Relaxed point defects in Cs3TiS3 (C2/m)

Each is one defect in a periodic cell, named by the atoms that it adds and removes. Nearby atoms may have rearranged, and its site needn't be the most stable one. Unless it was free, the lattice is the bulk crystal's, which may come from another functional.

Cs in place of one S atom (Cs25S23Ti8, charge +1), loosely relaxed in r2SCAN:
56
Lattice="-6.7363 -6.8733 8.1189 -6.7363 6.8733 8.1189 -11.5433 -6.8733 -7.726" pbc="T T T"
S -11.403 -6.514 -5.105
Ti -13.72 -6.847 -4.748
Cs -7.774 -3.994 -3.644
Ti -11.486 -6.767 -2.745
S -13.81 -6.983 -2.386
S -10.686 -4.929 -1.624
S -6.211 -1.99 -1.64
S -15.354 -1.904 -1.463
Cs -16.883 -6.345 -1.062
Cs -13.067 -9.398 -0.036
Cs -9.15 -2.364 0.192
Cs -13.656 -4.481 0.354
Cs -18.282 -2.35 0.461
Cs -5.992 -0.056 1.259
Cs -16.414 -9.734 1.375
Cs -10.585 -6.687 1.504
Cs -15.087 -0.198 1.626
S -2.968 -1.892 1.97
S -16.658 -4.937 2.142
S -7.596 -4.915 2.114
S -12.06 -1.905 2.117
S -13.692 -7.58 2.968
S -8.881 0.094 3.001
Ti -11.226 -0.015 3.14
Ti -15.772 -6.61 3.482
Cs -5.901 3.261 4.012
Cs -5.515 -2.995 4.15
Cs -10.017 -3.628 4.311
Cs -19.195 -3.789 4.37
Cs -14.511 -3.081 4.378
Cs -19.642 -9.989 4.511
Ti -13.708 -6.951 5.324
Ti -9.161 0.103 5.346
S -11.521 -0.005 5.488
S -16.038 -6.766 5.773
S -12.568 -5.137 6.235
S -17.15 -1.751 6.244
S -8.408 2.059 6.305
S -8.079 -1.663 6.449
S -22.201 -5.014 6.837
Cs -10.076 -7.343 6.958
Cs -19.104 -6.926 7.172
Cs -14.47 0.124 7.182
Cs -7.49 -4.86 7.761
Cs -11.314 -2.397 8.198
Cs -15.748 -4.455 8.286
Cs -11.352 2.406 8.283
Cs -8.158 0.271 9.325
S -14.387 -1.751 10.009
S -18.912 -5.081 10.17
S -10.002 -5.044 10.155
Ti -13.456 0.039 11.149
S -11.097 0.057 11.053
Cs -17.058 -3.048 12.179
Ti -11.447 -0.008 13.398
S -13.804 -0.207 13.458

Ti in place of one Cs atom (Cs23S24Ti9, charge +1), loosely relaxed in r2SCAN:
56
Lattice="-6.7363 -6.8733 8.1189 -6.7363 6.8733 8.1189 -11.5433 -6.8733 -7.726" pbc="T T T"
S -11.199 -6.941 -5.178
Ti -13.524 -6.763 -4.837
Cs -8.188 -3.636 -3.739
Ti -13.787 -4.355 -3.275
Ti -11.756 -6.52 -2.912
S -14.142 -6.553 -2.488
S -11.543 -4.142 -2.525
S -15.1 -2.554 -2.27
S -6.007 -1.788 -1.627
Cs -17.085 -6.59 -0.647
Cs -13.593 -9.409 0.05
Cs -8.991 -2.252 0.326
Cs -17.955 -11.271 0.434
Cs -13.689 -4.491 0.503
Cs -14.936 -0.126 1.357
Cs -5.851 0.029 1.433
Cs -10.519 -6.787 1.468
S -16.229 -8.564 2.029
S -12.04 -1.856 2.011
S -3.019 -1.773 1.956
S -7.687 -4.941 2.181
Cs -19.551 -7.861 2.356
S -16.624 -4.866 2.365
S -8.908 0.199 2.998
Ti -11.265 0.027 3.119
S -13.265 -6.496 3.243
Ti -15.61 -6.72 3.262
Cs -6.341 2.898 3.975
Cs -5.472 -3.206 4.2
Cs -10.365 -3.763 4.306
Cs -19.149 -3.642 4.391
Cs -14.617 -2.894 4.455
Ti -9.214 -0.054 5.348
S -11.565 -0.241 5.445
Ti -13.637 -6.765 5.543
S -15.978 -6.86 5.595
S -8.188 -1.908 6.297
S -21.801 -5.502 6.39
S -8.508 1.84 6.429
S -17.451 -1.317 6.498
S -12.868 -4.929 6.684
Cs -19.003 -7.634 6.762
Cs -9.786 -6.706 7.065
Cs -14.426 0.258 7.141
Cs -16.101 -4.412 8.245
Cs -11.274 -2.33 8.234
Cs -6.791 4.341 8.155
Cs -11.263 2.459 8.324
S -14.451 -1.778 9.971
S -19.021 -4.984 10.341
S -9.422 -4.602 10.258
S -11.19 0.023 10.739
Ti -13.494 -0.023 11.12
Cs -17.053 -3.033 12.371
Ti -11.273 -0.391 13.021
S -13.591 -0.415 13.457

Ti in place of one Cs atom (Cs23S24Ti9, charge +3), relaxed in r2SCAN:
56
Lattice="-6.7363 -6.8733 8.1189 -6.7363 6.8733 8.1189 -11.5433 -6.8733 -7.726" pbc="T T T"
Ti -13.32 -6.653 -5.014
S -11.057 -7.155 -4.788
Cs -8.129 -3.852 -3.828
S -13.9 -6.373 -2.754
Ti -11.583 -6.815 -2.535
S -6.168 -1.884 -1.71
S -10.609 -5.011 -1.554
S -15.249 -1.873 -1.445
Cs -16.798 -6.797 -0.895
Cs -9.144 -2.468 0.245
Cs -13.825 -9.513 0.253
Cs -18.224 -2.372 0.347
Cs -13.67 -4.458 0.376
Cs -5.967 -0.011 1.227
Cs -15.292 0.438 1.27
Cs -10.606 -6.859 1.511
S -2.911 -1.518 1.783
S -17.095 -8.922 1.971
S -7.589 -5.114 2.004
S -16.667 -5.124 2.197
S -12.231 -1.872 2.229
S -13.666 -7.282 2.941
Ti -15.976 -7.068 3.13
S -8.869 -0.352 3.116
Ti -11.242 -0.08 3.238
Cs -5.528 3.073 4.063
Cs -10.215 -3.742 4.249
Cs -14.971 -2.924 4.243
Cs -19.232 -3.54 4.277
Cs -5.89 -3.273 4.365
Cs -19.341 -9.779 4.659
Ti -13.856 -7.005 5.288
Ti -9.142 -0.084 5.422
S -16.211 -7.169 5.456
S -11.468 -0.117 5.6
S -21.669 -5.113 6.158
S -12.999 -5.087 6.201
S -8.232 1.822 6.242
S -8.243 -1.948 6.723
S -17.649 -1.816 6.712
Cs -9.833 -6.708 6.832
Cs -14.557 -0.094 7.119
Cs -18.996 -6.928 7.339
Cs -11.463 -2.546 8.191
Cs -15.943 -4.512 8.265
Cs -11.345 2.499 8.26
Ti -7.377 -3.086 8.6
Cs -8.246 0.406 9.478
S -8.86 -4.655 9.551
S -14.475 -1.971 10.18
S -18.804 -5.089 10.327
S -11.191 -0.354 10.883
Ti -13.512 -0.128 11.093
Cs -17.042 -3.087 12.4
Ti -11.215 -0.095 13.217
S -13.546 0.012 13.433

Ti in place of one Cs atom (Cs23S24Ti9, charge -1), loosely relaxed in r2SCAN:
56
Lattice="-6.7363 -6.8733 8.1189 -6.7363 6.8733 8.1189 -11.5433 -6.8733 -7.726" pbc="T T T"
S -11.231 -6.999 -5.133
Ti -13.598 -6.777 -4.776
Cs -8.242 -3.672 -3.769
Ti -13.756 -4.498 -3.213
Ti -11.773 -6.466 -2.86
S -11.465 -4.083 -2.498
S -14.166 -6.712 -2.441
S -15.071 -2.521 -2.265
S -6.046 -1.806 -1.643
Cs -17.147 -6.579 -0.607
Cs -13.605 -9.373 -0.005
Cs -9.038 -2.296 0.242
Cs -13.7 -4.55 0.436
Cs -18.023 -11.291 0.494
Cs -15.011 -0.19 1.334
Cs -10.516 -6.642 1.406
Cs -5.859 0.015 1.431
S -3.073 -1.809 1.882
S -16.245 -8.546 2.036
S -12.083 -1.936 2.046
S -7.63 -4.897 2.15
S -16.576 -4.811 2.362
Cs -19.525 -8.153 2.914
S -8.952 0.159 2.874
Ti -11.297 -0.014 3.092
S -13.248 -6.529 3.227
Ti -15.596 -6.698 3.264
Cs -6.176 2.962 3.883
Cs -5.382 -3.206 4.213
Cs -10.326 -3.799 4.307
Cs -19.126 -3.539 4.385
Cs -14.658 -2.855 4.478
Ti -9.212 -0.018 5.233
S -11.56 -0.211 5.431
Ti -13.665 -6.761 5.528
S -16.014 -6.819 5.59
S -8.18 -1.867 6.194
S -8.488 1.924 6.235
S -21.711 -5.469 6.424
S -17.394 -1.318 6.559
S -12.86 -4.912 6.664
Cs -19.018 -7.67 6.863
Cs -9.799 -6.714 7.119
Cs -14.415 0.268 7.127
Cs -16.114 -4.363 8.215
Cs -11.191 -2.301 8.225
Cs -6.82 4.362 8.151
Cs -11.203 2.407 8.285
S -14.48 -1.73 9.99
S -9.436 -4.607 10.244
S -19.063 -5.043 10.282
S -11.164 0.012 10.771
Ti -13.477 0.01 11.14
Cs -17.129 -2.983 12.261
Ti -11.247 -0.377 13.074
S -13.578 -0.283 13.502

Ti in place of one Cs atom (Cs23S24Ti9, charge -3), relaxed in r2SCAN:
56
Lattice="-6.7363 -6.8733 8.1189 -6.7363 6.8733 8.1189 -11.5433 -6.8733 -7.726" pbc="T T T"
S -11.08 -6.94 -4.986
Ti -13.463 -6.871 -4.746
Cs -8.133 -3.667 -3.831
Ti -14.515 -4.712 -3.42
Ti -11.567 -6.503 -2.688
S -13.933 -6.716 -2.309
S -15.377 -2.686 -2.206
S -10.622 -4.635 -1.633
S -6.133 -1.79 -1.609
Cs -16.964 -6.57 -0.803
Cs -13.636 -9.226 0.295
Cs -9.127 -2.111 0.303
Cs -13.597 -4.417 0.417
Cs -18.242 -2.381 0.407
Cs -18.164 -11.263 0.614
Cs -14.781 -0.192 1.161
Cs -10.533 -6.48 1.375
Cs -5.818 -0.097 1.527
S -2.896 -1.955 1.985
S -16.673 -8.526 2.213
S -16.571 -4.783 2.233
S -7.608 -4.758 2.191
S -12.05 -1.879 2.167
S -8.93 0.288 3.033
S -13.35 -6.823 3.116
Ti -11.283 0.055 3.227
Ti -15.704 -6.684 3.266
Cs -6.601 2.945 3.912
Cs -5.329 -3.252 4.331
Cs -10.212 -3.735 4.384
Cs -19.002 -3.727 4.538
Cs -14.705 -2.806 4.458
Cs -18.815 -8.577 5.334
Ti -9.25 0.051 5.377
Ti -13.704 -6.751 5.465
S -16.058 -6.64 5.604
S -11.593 -0.149 5.562
S -21.54 -5.636 6.261
S -8.185 -1.788 6.375
S -8.525 1.972 6.49
S -12.807 -4.921 6.58
S -17.432 -1.528 6.593
Cs -9.857 -6.856 7.096
Cs -14.516 0.294 7.157
Cs -16.122 -4.388 8.32
Cs -11.297 -2.41 8.312
Cs -11.381 2.497 8.303
Cs -8.111 0.09 9.437
S -14.637 -1.624 10.049
S -9.621 -4.945 10.082
S -19.061 -4.96 10.397
S -11.25 -0.036 10.698
Ti -13.54 0.098 11.17
Cs -17.197 -2.894 12.352
Ti -11.276 -0.431 13
S -13.563 -0.079 13.546

Ti in place of one Cs atom (Cs23S24Ti9, charge +2, atomic moments summing to 3.7 μB), loosely relaxed in r2SCAN:
56
Lattice="-6.7363 -6.8733 8.1189 -6.7363 6.8733 8.1189 -11.5433 -6.8733 -7.726" pbc="T T T"
Ti -13.33 -6.679 -4.987
Cs -8.138 -3.806 -3.831
S -13.919 -6.406 -2.709
Ti -11.591 -6.839 -2.54
S -6.144 -1.894 -1.674
S -10.585 -5.019 -1.551
S -15.226 -1.879 -1.495
Cs -16.832 -6.818 -0.865
Cs -13.865 -9.417 0.242
Cs -9.128 -2.477 0.226
Cs -13.686 -4.51 0.339
Cs -18.212 -2.365 0.383
Cs -15.343 0.463 1.236
Cs -5.94 -0.008 1.265
Cs -10.608 -6.853 1.507
S -2.94 -1.579 1.803
S -17.04 -8.891 1.956
S -7.589 -5.107 2.031
S -16.681 -5.091 2.176
S -12.262 -1.89 2.182
S -13.628 -7.231 2.981
Ti -15.98 -7.047 3.134
S -8.944 -0.222 3.076
Ti -11.32 -0.078 3.176
S -17.776 -0.321 3.331
Cs -5.547 3.026 4.094
Cs -10.231 -3.686 4.295
Cs -19.234 -3.557 4.272
Cs -15.01 -2.946 4.255
Cs -5.925 -3.241 4.415
Cs -19.289 -9.864 4.605
Ti -13.818 -6.984 5.326
S -16.183 -7.115 5.486
S -11.48 -0.053 5.533
Ti -9.087 -0.075 5.468
S -21.698 -5.104 6.151
S -12.964 -5.055 6.256
S -8.212 1.877 6.315
S -8.241 -1.874 6.728
S -17.643 -1.849 6.737
Cs -9.819 -6.765 6.854
Cs -14.552 -0.101 7.112
Cs -19.032 -6.94 7.294
Cs -11.388 -2.539 8.16
Cs -15.951 -4.518 8.265
Cs -11.289 2.525 8.298
Ti -7.296 -3.183 8.526
Cs -8.199 0.324 9.449
S -8.9 -4.713 9.536
S -14.469 -1.973 10.191
S -18.904 -5.099 10.273
S -11.191 -0.334 10.861
Ti -13.511 -0.129 11.093
Cs -17.068 -3.163 12.392
Ti -11.205 -0.098 13.199
S -13.533 0.011 13.434

Ti in place of one Cs atom (Cs23S24Ti9, charge -2, atomic moments summing to 0.7 μB), relaxed in r2SCAN:
56
Lattice="-6.7363 -6.8733 8.1189 -6.7363 6.8733 8.1189 -11.5433 -6.8733 -7.726" pbc="T T T"
S -11.12 -7.014 -5.036
Ti -13.5 -6.96 -4.738
Cs -8.183 -3.634 -3.836
Ti -14.299 -4.662 -3.363
Ti -11.634 -6.525 -2.738
S -13.97 -6.832 -2.326
S -15.286 -2.768 -2.066
S -10.739 -4.587 -1.696
S -6.14 -1.793 -1.636
Cs -16.909 -6.501 -0.799
Cs -13.637 -9.342 0.197
Cs -9.163 -2.142 0.264
Cs -13.579 -4.422 0.442
Cs -18.213 -2.385 0.362
Cs -18.221 -11.229 0.741
Cs -14.786 -0.229 1.091
Cs -10.565 -6.503 1.319
Cs -5.843 -0.145 1.517
S -2.968 -2.011 1.977
S -16.685 -8.482 2.201
S -7.673 -4.759 2.183
S -12.032 -1.852 2.202
S -16.548 -4.777 2.269
S -13.355 -6.823 3.121
S -8.925 0.289 3.05
Ti -11.272 0.061 3.245
Ti -15.701 -6.676 3.255
Cs -6.46 3.026 3.911
Cs -10.212 -3.721 4.402
Cs -5.318 -3.377 4.37
Cs -19.01 -3.679 4.526
Cs -14.736 -2.766 4.489
Cs -18.876 -8.392 5.389
Ti -9.219 0.053 5.396
Ti -13.685 -6.754 5.465
S -16.026 -6.653 5.592
S -11.557 -0.17 5.579
S -21.428 -5.567 6.291
S -8.162 -1.763 6.378
S -8.511 1.972 6.46
S -12.811 -4.934 6.562
S -17.408 -1.508 6.587
Cs -14.541 0.36 7.112
Cs -9.84 -6.849 7.157
Cs -16.152 -4.408 8.293
Cs -11.309 -2.397 8.332
Cs -11.424 2.492 8.294
Cs -8.145 0.181 9.476
S -14.618 -1.67 9.961
S -9.678 -4.966 10.144
S -19.047 -4.959 10.479
S -11.272 0.024 10.667
Ti -13.588 0.082 11.123
Cs -17.113 -2.867 12.342
Ti -11.211 -0.421 13.005
S -13.641 -0.18 13.5

Ti in place of one S atom (Cs24S23Ti9, charge -2), loosely relaxed in r2SCAN:
56
Lattice="-6.7363 -6.8733 8.1189 -6.7363 6.8733 8.1189 -11.5433 -6.8733 -7.726" pbc="T T T"
Ti -13.685 -6.928 -4.723
Cs -8.188 -3.838 -3.68
Ti -11.784 -6.595 -2.415
S -14.181 -6.388 -2.448
S -6.035 -1.9 -1.744
S -15.247 -1.851 -1.547
S -10.711 -4.746 -1.257
Cs -16.947 -6.93 -0.751
Cs -13.731 -9.261 0.229
Cs -9.038 -2.322 0.288
Cs -18.253 -11.375 0.4
Cs -13.778 -4.381 0.386
Cs -18.238 -2.477 0.361
Cs -5.873 0.002 1.301
Cs -10.515 -6.933 1.393
Cs -15.054 0.1 1.445
S -7.607 -5.052 1.988
S -3.091 -1.971 1.979
S -12.138 -1.807 2.101
S -16.716 -8.82 2.226
S -16.784 -5.108 2.244
S -8.879 0.068 2.923
S -13.478 -6.88 2.991
Ti -11.237 0.059 3.121
Ti -15.823 -6.944 3.253
Ti -17.856 -0.671 3.897
Cs -5.693 -3.107 4.106
Cs -5.492 2.964 4.083
Cs -10.221 -3.825 4.169
Cs -14.697 -3.146 4.229
Cs -19.48 -4.003 4.283
Cs -19.371 -10.079 4.416
Ti -9.178 -0.003 5.269
Ti -13.67 -6.904 5.354
S -11.532 0.023 5.471
S -16.013 -6.923 5.615
S -17.488 -1.884 6.073
S -8.292 -1.909 6.267
S -8.26 1.843 6.326
S -12.763 -5.039 6.381
S -21.985 -5.014 6.558
Cs -14.616 0.038 6.981
Cs -19.029 -6.976 7.133
Cs -9.824 -6.989 7.085
Cs -15.859 -4.475 8.224
Cs -11.297 -2.435 8.18
Cs -11.298 2.369 8.219
Cs -8.127 -0.142 9.329
S -9.673 -5.026 9.899
S -14.316 -1.938 10.066
S -18.855 -4.942 10.175
S -11.086 -0.021 10.895
Ti -13.435 -0.058 11.109
Cs -16.883 -3.086 12.321
Ti -11.353 -0.007 13.248
S -13.695 -0.024 13.462

Ti in place of one S atom (Cs24S23Ti9, charge -1, atomic moments summing to 1.1 μB), loosely relaxed in r2SCAN:
56
Lattice="-6.7363 -6.8733 8.1189 -6.7363 6.8733 8.1189 -11.5433 -6.8733 -7.726" pbc="T T T"
Ti -13.662 -6.925 -4.721
Cs -8.182 -3.851 -3.699
Ti -11.779 -6.567 -2.38
S -14.176 -6.414 -2.435
S -6.039 -1.9 -1.75
S -15.258 -1.854 -1.533
S -10.71 -4.752 -1.231
Cs -16.945 -6.955 -0.767
Cs -13.698 -9.253 0.208
Cs -9.012 -2.303 0.3
Cs -18.251 -11.395 0.376
Cs -13.784 -4.366 0.415
Cs -5.882 0.043 1.311
Cs -10.505 -6.976 1.397
Cs -15.008 0.154 1.421
S -7.608 -5.075 1.989
S -3.113 -1.934 1.964
S -12.137 -1.793 2.123
S -16.704 -8.822 2.21
S -16.796 -5.109 2.247
S -8.887 0.082 2.928
S -13.484 -6.883 2.987
Ti -11.242 0.075 3.126
Ti -15.828 -6.949 3.241
Ti -17.869 -0.677 3.917
Cs -5.709 -3.118 4.086
Cs -5.471 2.98 4.078
Cs -10.23 -3.834 4.153
Cs -14.674 -3.174 4.23
Cs -19.52 -4.008 4.279
Cs -19.35 -10.058 4.41
Ti -13.679 -6.918 5.347
Ti -9.177 -0.003 5.269
S -11.526 0.041 5.471
S -16.021 -6.931 5.597
S -17.487 -1.863 6.124
S -8.301 -1.909 6.248
S -8.252 1.824 6.329
S -12.779 -5.052 6.37
S -21.988 -5.002 6.549
Cs -14.594 0.021 6.974
Cs -9.85 -6.972 7.058
Cs -19.04 -6.975 7.166
Cs -6.728 4.389 8.06
Cs -15.879 -4.455 8.201
Cs -11.301 -2.436 8.176
Cs -11.307 2.364 8.22
Cs -8.142 -0.188 9.331
S -9.647 -5.019 9.877
S -14.305 -1.946 10.073
S -18.847 -4.921 10.193
S -11.085 -0.019 10.923
Ti -13.434 -0.068 11.112
Cs -16.881 -3.098 12.334
Ti -11.349 -0.009 13.272
S -13.694 -0.036 13.461

S in place of one Cs atom (Cs23S25Ti8, charge -3), relaxed in r2SCAN:
56
Lattice="-6.7363 -6.8733 8.1189 -6.7363 6.8733 8.1189 -11.5433 -6.8733 -7.726" pbc="T T T"
S -11.804 -6.861 -4.853
Ti -14.089 -6.87 -4.558
Cs -7.896 -4.308 -4.175
Ti -11.787 -6.873 -2.544
S -14.099 -6.875 -2.158
S -6.037 -1.868 -1.88
S -10.777 -5.004 -1.612
Cs -16.999 -6.872 -0.736
Cs -9.118 -2.407 -0.079
Cs -13.731 -9.543 0.305
Cs -13.74 -4.194 0.306
Cs -17.597 -11.764 0.564
Cs -17.607 -1.981 0.57
Cs -6.09 -0.005 1.096
Cs -10.595 -6.872 1.345
S -7.704 -4.986 1.866
S -15.281 -0.009 1.946
S -3.366 -1.859 2.067
S -16.679 -8.76 2.204
S -16.683 -4.99 2.206
S -11.592 -1.971 2.19
S -13.473 -6.866 2.894
Ti -15.787 -6.875 3.206
Ti -10.944 0 3.211
S -8.576 0.006 3.244
Cs -14.622 -2.578 3.951
Cs -5.979 -2.97 4.123
Cs -5.989 2.97 4.123
Cs -19.27 -10.069 4.224
Cs -19.266 -3.675 4.224
Cs -10.025 -3.926 4.333
Ti -13.706 -6.872 5.245
S -16.068 -6.873 5.532
S -11.532 -0.002 5.505
Ti -9.167 -0.004 5.518
S -21.974 -8.807 6.026
S -21.967 -4.942 6.024
S -12.774 -5.005 6.245
S -17.507 -1.868 6.501
S -8.341 -1.9 6.578
S -8.343 1.891 6.581
Cs -14.597 0.003 6.972
Cs -9.755 -6.866 7.227
Cs -19.727 -6.876 7.821
Cs -15.856 -4.465 8.045
Cs -11.389 -2.465 8.185
Cs -11.386 2.469 8.185
Cs -8.108 -0.001 9.557
S -14.445 -1.882 9.986
S -10.113 -5.01 10.193
S -18.334 -4.901 10.309
S -11.248 0.001 10.587
Ti -13.54 0.002 10.977
Cs -16.76 -2.952 12.455
Ti -11.365 0 12.932
S -13.71 0.005 13.347

S in place of one Ti atom (Cs24S25Ti7, charge -2), loosely relaxed in r2SCAN:
56
Lattice="-6.7363 -6.8733 8.1189 -6.7363 6.8733 8.1189 -11.5433 -6.8733 -7.726" pbc="T T T"
S -11.646 -6.919 -5.381
Cs -12.501 -3.764 -3.617
Cs -8.156 -3.811 -3.641
S -14.804 -6.951 -3.222
S -6.02 -1.881 -1.807
S -11.332 -6.079 -1.558
S -15.081 -1.888 -1.629
S -10.483 -4.282 -0.932
Cs -16.944 -6.959 -0.7
Cs -13.543 -9.213 0.188
Cs -13.648 -4.429 0.378
Cs -8.951 -2.076 0.427
Cs -5.898 0.03 1.204
S -3.104 -1.885 1.364
Cs -15.159 0.019 1.435
Cs -10.507 -7.003 1.503
S -7.595 -5.021 2.13
S -12.29 -1.782 2.196
S -16.765 -8.837 2.281
S -16.783 -5.065 2.254
Ti -2.354 -0.028 2.442
S -13.529 -6.913 2.937
S -8.988 0.038 3.088
Ti -11.371 0.036 3.236
Ti -15.854 -6.941 3.252
Cs -5.461 -3.004 3.999
Cs -10.248 -3.708 4.077
Cs -5.459 2.943 4.082
Cs -19.236 -3.219 4.417
Cs -14.958 -3.145 4.433
Ti -13.667 -6.896 5.29
Ti -9.259 -0.024 5.405
S -15.978 -6.933 5.6
S -11.626 -0.01 5.578
S -12.767 -5.013 6.276
S -8.325 -1.916 6.33
S -8.295 1.811 6.407
S -21.887 -4.973 6.499
Cs -9.893 -6.84 6.616
S -17.26 -2.575 6.898
Cs -14.89 -0.098 7.006
Cs -18.937 -6.711 7.172
Cs -6.673 -4.437 7.969
Cs -6.652 4.371 7.98
Cs -11.445 -2.318 8.144
Cs -11.472 2.282 8.154
Cs -15.674 -4.68 8.493
Cs -8.116 -0.084 9.527
S -9.823 -4.989 9.554
S -14.269 -1.927 10.244
S -19.035 -4.981 10.379
S -11.096 0.019 10.886
Ti -13.41 -0.024 11.217
Cs -16.875 -3.197 12.301
Ti -11.207 -0.009 13.24
S -13.524 -0.061 13.574

S in place of one Ti atom (Cs24S25Ti7, charge -3, atomic moments summing to 0.7 μB), relaxed in r2SCAN:
56
Lattice="-6.7363 -6.8733 8.1189 -6.7363 6.8733 8.1189 -11.5433 -6.8733 -7.726" pbc="T T T"
S -11.573 -6.917 -5.488
Cs -12.52 -3.827 -3.655
Cs -8.164 -3.82 -3.645
S -14.935 -6.943 -3.195
S -6.015 -1.883 -1.817
S -11.324 -6.08 -1.55
S -15.078 -1.876 -1.638
S -10.479 -4.28 -0.924
Cs -16.996 -6.959 -0.68
Cs -13.564 -9.19 0.148
Cs -13.667 -4.439 0.337
Cs -8.897 -2.077 0.431
Cs -5.81 0.021 1.249
S -3.106 -1.996 1.392
Cs -15.164 0.02 1.413
Cs -10.51 -7.009 1.504
S -7.606 -5.022 2.12
S -12.287 -1.795 2.199
S -16.764 -8.84 2.293
S -16.789 -5.064 2.266
Ti -2.344 -0.029 2.461
S -13.531 -6.91 2.925
S -8.988 0.033 3.079
Ti -11.372 0.034 3.231
Ti -15.856 -6.94 3.255
Cs -5.426 -2.988 3.977
Cs -10.241 -3.733 4.099
Cs -5.408 2.93 4.057
Cs -19.252 -3.145 4.393
Cs -14.976 -3.144 4.434
Ti -13.659 -6.897 5.283
Ti -9.272 -0.025 5.393
S -15.971 -6.936 5.605
S -11.637 -0.008 5.572
S -12.757 -5.016 6.269
S -8.338 -1.913 6.314
S -8.31 1.811 6.386
S -21.891 -4.973 6.491
Cs -9.864 -6.847 6.764
S -17.255 -2.598 6.926
Cs -14.883 -0.106 7.016
Cs -18.933 -6.689 7.175
Cs -6.707 -4.432 7.978
Cs -6.688 4.367 7.983
Cs -11.426 -2.326 8.154
Cs -11.455 2.292 8.159
Cs -15.621 -4.695 8.501
Cs -8.124 -0.087 9.512
S -9.824 -4.883 9.582
S -14.277 -1.924 10.242
S -19.033 -4.972 10.383
S -11.105 0.022 10.884
Ti -13.416 -0.021 11.212
Cs -16.872 -3.17 12.319
Ti -11.221 -0.005 13.236
S -13.541 -0.055 13.565
